Relaxed structures from a DFT study of Ru(CH2C(CH)CH2)(cymene) adsorbed on Ru(0001)

They can include metastable forms and reference structures, such as a clean host or a free molecule. Learned potentials proposed many of the starting structures, and made any amorphous part.

A slab (C14H19Ru101), relaxed in rev-vdW-DF2 with the first 50 atoms held:
134
Lattice="13.5531 0 0 -6.7765 11.7373 0 0 0 25" pbc="T T F"
Ru 0 1.565 6
Ru 2.711 1.565 6
Ru 5.421 1.565 6
Ru 8.132 1.565 6
Ru 10.842 1.565 6
Ru -1.355 3.912 6
Ru 1.355 3.912 6
Ru 4.066 3.912 6
Ru 6.777 3.912 6
Ru 9.487 3.912 6
Ru -2.711 6.26 6
Ru 0 6.26 6
Ru 2.711 6.26 6
Ru 5.421 6.26 6
Ru 8.132 6.26 6
Ru -4.066 8.607 6
Ru -1.355 8.607 6
Ru 1.355 8.607 6
Ru 4.066 8.607 6
Ru 6.776 8.607 6
Ru -5.421 10.955 6
Ru -2.711 10.955 6
Ru 0 10.955 6
Ru 2.711 10.955 6
Ru 5.421 10.955 6
Ru 1.355 0.782 8.138
Ru 4.066 0.782 8.138
Ru 6.777 0.782 8.138
Ru 9.487 0.782 8.138
Ru 12.198 0.782 8.138
Ru 0 3.13 8.138
Ru 2.711 3.13 8.138
Ru 5.421 3.13 8.138
Ru 8.132 3.13 8.138
Ru 10.843 3.13 8.138
Ru -1.355 5.477 8.138
Ru 1.355 5.477 8.138
Ru 4.066 5.477 8.138
Ru 6.777 5.477 8.138
Ru 9.487 5.477 8.138
Ru -2.711 7.825 8.138
Ru 0 7.825 8.138
Ru 2.711 7.825 8.138
Ru 5.421 7.825 8.138
Ru 8.132 7.825 8.138
Ru -4.066 10.172 8.138
Ru -1.355 10.172 8.138
Ru 1.355 10.172 8.138
Ru 4.066 10.172 8.138
Ru 6.777 10.172 8.138
Ru 0.001 1.567 10.271
Ru 2.711 1.564 10.271
Ru 5.42 1.563 10.268
Ru 8.131 1.561 10.261
Ru 10.842 1.572 10.279
Ru -1.372 3.905 10.276
Ru 1.35 3.909 10.272
Ru 4.066 3.911 10.278
Ru 6.771 3.911 10.273
Ru 9.466 3.924 10.251
Ru -2.705 6.258 10.271
Ru 0.001 6.262 10.266
Ru 2.718 6.263 10.28
Ru 5.419 6.265 10.281
Ru 8.131 6.262 10.272
Ru -4.069 8.611 10.277
Ru -1.355 8.613 10.267
Ru 1.356 8.612 10.281
Ru 4.069 8.608 10.274
Ru 6.775 8.611 10.273
Ru -5.419 10.953 10.283
Ru -2.707 10.954 10.278
Ru -0.002 10.955 10.274
Ru 2.71 10.952 10.277
Ru 5.423 10.955 10.284
Ru 9.485 0.745 12.337
Ru 12.194 0.746 12.331
Ru 1.37 0.76 12.336
Ru 4.068 0.782 12.343
Ru 6.78 0.786 12.335
Ru 2.734 3.134 12.336
Ru 5.411 3.12 12.336
Ru 8.066 3.079 12.349
Ru 1.401 5.508 12.319
Ru 4.072 5.47 12.342
Ru -2.721 7.84 12.33
Ru 0.012 7.849 12.331
Ru 2.715 7.829 12.341
Ru 5.42 7.831 12.341
Ru 8.138 7.825 12.345
Ru -4.061 10.175 12.345
Ru -1.35 10.171 12.348
Ru 1.352 10.178 12.343
Ru 4.068 10.18 12.343
Ru 6.775 10.176 12.346
Ru 0.035 3.122 12.382
Ru 10.822 3.107 12.425
Ru -1.315 5.506 12.372
Ru 6.763 5.476 12.352
Ru 9.494 5.564 12.372
C 11.129 3.258 14.448
Ru 9.213 4.074 14.429
C -1.158 3.993 14.504
C -1.106 5.438 14.531
C 0.068 3.217 14.558
H 8.014 7.488 14.617
H 6.42 5.453 14.846
H -0.032 2.193 14.938
H 0.953 3.735 14.943
H -1.994 5.939 14.922
H -0.162 5.869 14.887
H 11.179 2.292 14.977
H 6.449 2.983 15.102
C 7.273 4.978 15.351
H -3.166 7.694 15.38
C 7.28 3.566 15.507
H 7.75 0.908 15.638
C 8.262 7.289 15.694
C 8.347 5.786 15.829
H -4.138 9.108 15.804
C -4.002 8.037 16.01
C 8.311 2.9 16.229
H 6.133 7.355 16.226
H 6.975 8.915 16.326
H 9.285 1.001 16.536
C 8.271 1.42 16.46
C 9.411 5.12 16.487
C 7.081 7.835 16.509
C 9.381 3.709 16.682
H -3.283 5.684 16.846
H -3.717 7.93 17.069
H 10.235 3.231 17.167
H 7.74 1.186 17.398
H 7.242 7.677 17.587

A slab (C14H19Ru101), relaxed in rev-vdW-DF2 with the first 50 atoms held:
134
Lattice="13.5531 0 0 -6.7765 11.7373 0 0 0 25" pbc="T T F"
Ru 0 1.565 6
Ru 2.711 1.565 6
Ru 5.421 1.565 6
Ru 8.132 1.565 6
Ru 10.842 1.565 6
Ru -1.355 3.912 6
Ru 1.355 3.912 6
Ru 4.066 3.912 6
Ru 6.777 3.912 6
Ru 9.487 3.912 6
Ru -2.711 6.26 6
Ru 0 6.26 6
Ru 2.711 6.26 6
Ru 5.421 6.26 6
Ru 8.132 6.26 6
Ru -4.066 8.607 6
Ru -1.355 8.607 6
Ru 1.355 8.607 6
Ru 4.066 8.607 6
Ru 6.776 8.607 6
Ru -5.421 10.955 6
Ru -2.711 10.955 6
Ru 0 10.955 6
Ru 2.711 10.955 6
Ru 5.421 10.955 6
Ru 1.355 0.782 8.138
Ru 4.066 0.782 8.138
Ru 6.777 0.782 8.138
Ru 9.487 0.782 8.138
Ru 12.198 0.782 8.138
Ru 0 3.13 8.138
Ru 2.711 3.13 8.138
Ru 5.421 3.13 8.138
Ru 8.132 3.13 8.138
Ru 10.843 3.13 8.138
Ru -1.355 5.477 8.138
Ru 1.355 5.477 8.138
Ru 4.066 5.477 8.138
Ru 6.777 5.477 8.138
Ru 9.487 5.477 8.138
Ru -2.711 7.825 8.138
Ru 0 7.825 8.138
Ru 2.711 7.825 8.138
Ru 5.421 7.825 8.138
Ru 8.132 7.825 8.138
Ru -4.066 10.172 8.138
Ru -1.355 10.172 8.138
Ru 1.355 10.172 8.138
Ru 4.066 10.172 8.138
Ru 6.777 10.172 8.138
Ru -2.714 10.958 10.243
Ru -0.005 1.565 10.279
Ru 2.708 1.563 10.272
Ru 5.425 1.562 10.27
Ru 8.129 1.566 10.272
Ru 10.841 1.563 10.284
Ru -1.359 3.905 10.28
Ru 1.354 3.915 10.279
Ru 4.066 3.917 10.27
Ru 6.78 3.913 10.279
Ru 9.484 3.912 10.28
Ru -2.713 6.261 10.273
Ru 0.004 6.253 10.263
Ru 2.711 6.26 10.267
Ru 5.42 6.266 10.276
Ru 8.132 6.262 10.274
Ru -4.067 8.61 10.288
Ru -1.361 8.59 10.257
Ru 1.361 8.607 10.269
Ru 4.068 8.605 10.276
Ru 6.771 8.607 10.275
Ru -5.422 10.952 10.284
Ru 0.009 10.967 10.266
Ru 2.716 10.958 10.277
Ru 5.424 10.952 10.281
Ru 1.32 0.796 12.336
Ru 9.494 0.774 12.342
Ru 12.186 0.773 12.346
Ru 0.002 3.134 12.341
Ru 8.133 3.135 12.342
Ru 10.838 3.13 12.345
Ru 2.688 3.15 12.328
Ru 5.437 3.174 12.326
Ru -1.346 5.448 12.34
Ru 1.363 5.473 12.339
Ru 4.068 5.478 12.344
Ru 6.776 5.481 12.342
Ru 9.483 5.473 12.346
Ru 0.03 7.808 12.34
Ru 2.708 7.82 12.338
Ru 5.417 7.826 12.347
Ru 8.132 7.82 12.342
Ru -1.32 10.099 12.334
Ru 1.38 10.161 12.335
Ru 4.069 10.169 12.346
Ru 6.779 10.168 12.344
Ru 6.756 0.77 12.405
Ru 4.03 0.85 12.395
Ru -2.763 7.778 12.383
Ru -4.076 10.179 12.372
C -2.296 10.399 14.133
H -3.419 10.275 14.326
C 4.89 0.048 14.447
C 6.306 0.428 14.523
Ru -1.29 8.589 14.475
C 3.867 1.041 14.591
H 2.87 0.708 14.898
H 0.197 11.361 14.854
H 4.155 2.022 14.981
H 9.851 6.013 14.967
H 6.488 1.372 15.053
H -1.266 5.591 15.051
H 0.977 6.649 15.182
H 8.697 8.216 15.294
H 2.284 8.819 15.41
C -1.167 6.581 15.512
C 0.114 7.18 15.592
H 7.754 6.841 15.902
C -3.664 6.511 15.961
C -2.338 7.235 16.011
C 8.672 7.425 16.063
C 0.294 8.475 16.16
C 1.66 9.078 16.28
H 1.614 10.173 16.36
C -2.159 8.526 16.567
C -0.873 9.145 16.614
H 10.711 4.72 16.925
H 8.936 4.814 16.924
H -3.029 9.095 16.898
C 9.857 5.405 17.028
H -0.786 10.165 16.995
H 8.596 7.9 17.055
H 2.165 8.694 17.182
H 9.88 5.836 18.041

A slab (C14H19Ru101), relaxed in rev-vdW-DF2 with the first 50 atoms held:
134
Lattice="13.5531 0 0 -6.7765 11.7373 0 0 0 25" pbc="T T F"
Ru 0 1.565 6
Ru 2.711 1.565 6
Ru 5.421 1.565 6
Ru 8.132 1.565 6
Ru 10.842 1.565 6
Ru -1.355 3.912 6
Ru 1.355 3.912 6
Ru 4.066 3.912 6
Ru 6.777 3.912 6
Ru 9.487 3.912 6
Ru -2.711 6.26 6
Ru 0 6.26 6
Ru 2.711 6.26 6
Ru 5.421 6.26 6
Ru 8.132 6.26 6
Ru -4.066 8.607 6
Ru -1.355 8.607 6
Ru 1.355 8.607 6
Ru 4.066 8.607 6
Ru 6.776 8.607 6
Ru -5.421 10.955 6
Ru -2.711 10.955 6
Ru 0 10.955 6
Ru 2.711 10.955 6
Ru 5.421 10.955 6
Ru 1.355 0.782 8.138
Ru 4.066 0.782 8.138
Ru 6.777 0.782 8.138
Ru 9.487 0.782 8.138
Ru 12.198 0.782 8.138
Ru 0 3.13 8.138
Ru 2.711 3.13 8.138
Ru 5.421 3.13 8.138
Ru 8.132 3.13 8.138
Ru 10.843 3.13 8.138
Ru -1.355 5.477 8.138
Ru 1.355 5.477 8.138
Ru 4.066 5.477 8.138
Ru 6.777 5.477 8.138
Ru 9.487 5.477 8.138
Ru -2.711 7.825 8.138
Ru 0 7.825 8.138
Ru 2.711 7.825 8.138
Ru 5.421 7.825 8.138
Ru 8.132 7.825 8.138
Ru -4.066 10.172 8.138
Ru -1.355 10.172 8.138
Ru 1.355 10.172 8.138
Ru 4.066 10.172 8.138
Ru 6.777 10.172 8.138
Ru 2.69 6.266 10.241
Ru 0.002 1.572 10.268
Ru 2.711 1.576 10.293
Ru 5.421 1.575 10.285
Ru 8.139 1.56 10.264
Ru 10.844 1.563 10.278
Ru -1.353 3.915 10.28
Ru 1.352 3.912 10.276
Ru 4.053 3.91 10.268
Ru 6.767 3.912 10.277
Ru 9.49 3.906 10.278
Ru 5.419 6.241 10.272
Ru -2.706 6.259 10.264
Ru -0.006 6.258 10.273
Ru 8.14 6.261 10.269
Ru -4.065 8.61 10.268
Ru -1.352 8.61 10.282
Ru 1.348 8.615 10.272
Ru 4.071 8.605 10.275
Ru 6.777 8.607 10.264
Ru -5.427 10.956 10.27
Ru -2.708 10.952 10.282
Ru -0.001 10.955 10.277
Ru 2.71 10.956 10.274
Ru 5.425 10.955 10.266
Ru 1.328 0.774 12.326
Ru 6.828 0.75 12.334
Ru 9.511 0.775 12.338
Ru 12.198 0.801 12.333
Ru -0.016 3.124 12.34
Ru 8.182 3.127 12.329
Ru 10.852 3.122 12.345
Ru -1.367 5.482 12.343
Ru 1.352 5.505 12.332
Ru 9.497 5.453 12.33
Ru -2.684 7.819 12.33
Ru -0.002 7.826 12.338
Ru 2.674 7.847 12.322
Ru -4.033 10.188 12.322
Ru -1.357 10.15 12.338
Ru 1.364 10.158 12.339
Ru 4.028 10.191 12.325
Ru 4.066 0.752 12.362
Ru 2.692 3.147 12.411
Ru 6.918 5.393 12.378
Ru 3.928 5.473 12.361
Ru 8.157 7.822 12.373
Ru 5.409 7.863 12.381
Ru 6.773 10.188 12.392
Ru 5.467 3.084 12.47
Ru 5.309 5.838 14.217
H 4.263 1.045 14.347
C 4.31 2.18 14.284
H 6.684 0.806 14.514
C 5.487 7.843 14.477
C 8.041 7.889 14.539
C 6.756 8.568 14.518
C 6.722 10.024 14.567
C 5.607 2.725 14.656
C 3.067 2.828 14.696
H 2.186 2.184 14.775
H 1.218 6.062 14.797
H 8.035 6.864 14.922
H -4.682 8.489 14.931
H 5.783 10.462 14.925
H 7.692 2.204 15.026
H 0.301 3.632 14.971
H 4.65 8.357 14.98
H -5.946 10.502 15.002
C 6.686 1.763 15.096
C 5.607 4.01 15.365
C 3.099 3.996 15.487
C 4.358 4.593 15.797
C 1.574 5.988 15.844
H 2.462 6.631 15.93
C 0.614 3.67 16.031
H 6.51 4.222 15.952
H 6.516 1.452 16.147
C 1.87 4.523 16.202
H 0.755 2.637 16.384
H 0.78 6.392 16.49
H -0.22 4.111 16.596
H 4.377 5.304 16.632
H 2.141 4.51 17.278

A slab (C14H19Ru101), relaxed in rev-vdW-DF2 with the first 50 atoms held:
134
Lattice="13.5531 0 0 -6.7765 11.7373 0 0 0 25" pbc="T T F"
Ru 0 1.565 6
Ru 2.711 1.565 6
Ru 5.421 1.565 6
Ru 8.132 1.565 6
Ru 10.842 1.565 6
Ru -1.355 3.912 6
Ru 1.355 3.912 6
Ru 4.066 3.912 6
Ru 6.777 3.912 6
Ru 9.487 3.912 6
Ru -2.711 6.26 6
Ru 0 6.26 6
Ru 2.711 6.26 6
Ru 5.421 6.26 6
Ru 8.132 6.26 6
Ru -4.066 8.607 6
Ru -1.355 8.607 6
Ru 1.355 8.607 6
Ru 4.066 8.607 6
Ru 6.776 8.607 6
Ru -5.421 10.955 6
Ru -2.711 10.955 6
Ru 0 10.955 6
Ru 2.711 10.955 6
Ru 5.421 10.955 6
Ru 1.355 0.782 8.138
Ru 4.066 0.782 8.138
Ru 6.777 0.782 8.138
Ru 9.487 0.782 8.138
Ru 12.198 0.782 8.138
Ru 0 3.13 8.138
Ru 2.711 3.13 8.138
Ru 5.421 3.13 8.138
Ru 8.132 3.13 8.138
Ru 10.843 3.13 8.138
Ru -1.355 5.477 8.138
Ru 1.355 5.477 8.138
Ru 4.066 5.477 8.138
Ru 6.777 5.477 8.138
Ru 9.487 5.477 8.138
Ru -2.711 7.825 8.138
Ru 0 7.825 8.138
Ru 2.711 7.825 8.138
Ru 5.421 7.825 8.138
Ru 8.132 7.825 8.138
Ru -4.066 10.172 8.138
Ru -1.355 10.172 8.138
Ru 1.355 10.172 8.138
Ru 4.066 10.172 8.138
Ru 6.777 10.172 8.138
Ru 6.761 3.919 10.248
Ru 9.47 3.928 10.235
Ru 10.835 1.546 10.259
Ru 0 1.57 10.284
Ru 2.712 1.562 10.27
Ru 5.418 1.567 10.271
Ru 8.137 1.564 10.265
Ru -1.354 3.923 10.254
Ru 1.358 3.915 10.269
Ru 4.069 3.911 10.283
Ru -2.707 6.254 10.286
Ru -0.003 6.26 10.267
Ru 2.718 6.266 10.281
Ru 5.423 6.264 10.277
Ru 8.131 6.263 10.284
Ru -4.064 8.611 10.28
Ru -1.356 8.607 10.272
Ru 1.353 8.608 10.279
Ru 4.072 8.611 10.28
Ru 6.781 8.609 10.281
Ru 2.712 10.95 10.266
Ru -5.415 10.953 10.283
Ru -2.709 10.953 10.276
Ru 0.003 10.955 10.276
Ru 5.422 10.956 10.289
Ru 1.379 0.746 12.335
Ru 4.073 0.781 12.344
Ru 6.764 0.771 12.329
Ru 2.748 3.139 12.334
Ru 5.424 3.127 12.333
Ru 8.166 3.123 12.333
Ru 10.801 3.074 12.341
Ru 1.4 5.515 12.326
Ru 4.074 5.475 12.344
Ru 6.775 5.471 12.345
Ru 9.477 5.466 12.347
Ru -2.705 7.83 12.34
Ru 0.004 7.837 12.34
Ru 2.714 7.833 12.341
Ru 5.427 7.827 12.346
Ru 8.136 7.825 12.342
Ru -4.055 10.161 12.349
Ru -1.349 10.172 12.345
Ru 1.36 10.168 12.34
Ru 4.07 10.169 12.346
Ru 6.787 10.165 12.346
Ru 9.442 0.79 12.395
Ru 12.19 0.769 12.365
Ru 0.081 3.122 12.399
Ru -1.331 5.471 12.4
C 11.62 2.546 14.18
H 11.977 1.493 14.413
Ru 9.548 2.695 14.539
C -0.869 3.53 14.453
C -1.173 4.965 14.517
C 0.476 3.052 14.585
H 7.093 5.22 14.779
H 0.626 2.01 14.887
H -2.171 5.196 14.91
H 1.239 3.744 14.952
H -0.388 5.565 14.996
H 6.529 2.762 15.113
H 7.603 0.528 15.296
H 9.288 6.356 15.268
C 7.513 2.681 15.581
H 2.944 10.968 15.579
C 8.126 1.409 15.677
H 7.878 7.331 15.71
C 7.51 5.206 15.817
C 8.203 3.869 15.967
C 8.43 6.412 15.959
C 9.429 1.254 16.252
H 4.382 11.704 16.327
C 3.286 11.639 16.381
C 9.496 3.718 16.554
H 5.615 4.463 16.636
H 5.767 6.234 16.598
C 10.073 2.433 16.721
C 6.316 5.298 16.778
H 10.061 4.598 16.861
H 8.809 6.518 16.989
H 11.087 2.358 17.119
H 3.023 11.181 17.349
H 6.655 5.291 17.826
